Relaxed structures from a DFT study of a 5-layer stack of MoS2 in AbA BcB AbA BaB AcA stacking; sites lettered from the bottom, anions in capitals

They can include metastable forms, forms that only their symmetry keeps from distorting, and reference structures, such as a clean host or a free molecule. Many lattices were held, and may come from another functional.

A free-standing sheet (5 Mo and 10 S atoms), relaxed in r2SCAN+rVV10:
15
Lattice="2.7463 -1.5856 0 2.7463 1.5856 0 0 0 43" pbc="T T F"
S 0 0 7.509
Mo 1.831 0 9.068
S 0 0 10.626
S 1.831 0 13.725
Mo 3.662 0 15.284
S 1.831 0 16.842
S 0 0 19.933
Mo 1.831 0 21.492
S 0 0 23.05
S 1.831 0 26.161
Mo 0 0 27.72
S 1.831 0 29.278
S 0 0 32.379
Mo 3.662 0 33.937
S 0 0 35.496

A free-standing sheet (5 Mo and 10 S atoms), relaxed in rev-vdW-DF2:
15
Lattice="2.7394 -1.5816 0 2.7394 1.5816 0 0 0 43" pbc="T T F"
S 0 0 7.595
Mo 1.826 0 9.166
S 0 0 10.738
S 1.826 0 13.756
Mo 3.653 0 15.328
S 1.826 0 16.9
S 0 0 19.918
Mo 1.826 0 21.49
S 0 0 23.062
S 1.826 0 26.104
Mo 0 0 27.676
S 1.826 0 29.249
S 0 0 32.268
Mo 3.653 0 33.839
S 0 0 35.41

A free-standing sheet (5 Mo and 10 S atoms), relaxed in optB86b-vdW:
15
Lattice="2.7376 -1.5805 0 2.7376 1.5805 0 0 0 43" pbc="T T F"
S 0 0 7.556
Mo 1.825 0 9.127
S 0 0 10.7
S 1.825 0 13.736
Mo 3.65 0 15.309
S 1.825 0 16.881
S 0 0 19.918
Mo 1.825 0 21.49
S 0 0 23.063
S 1.825 0 26.123
Mo 0 0 27.695
S 1.825 0 29.268
S 0 0 32.306
Mo 3.65 0 33.878
S 0 0 35.45

A free-standing sheet (5 Mo and 10 S atoms), relaxed in LDA:
15
Lattice="2.7023 -1.5602 0 2.7023 1.5602 0 0 0 43" pbc="T T F"
S 0 0 7.906
Mo 1.802 0 9.463
S 0 0 11.022
S 1.802 0 13.914
Mo 3.603 0 15.473
S 1.802 0 17.031
S 0 0 19.928
Mo 1.802 0 21.487
S 0 0 23.045
S 1.802 0 25.974
Mo 0 0 27.533
S 1.802 0 29.092
S 0 0 31.987
Mo 3.603 0 33.544
S 0 0 35.102
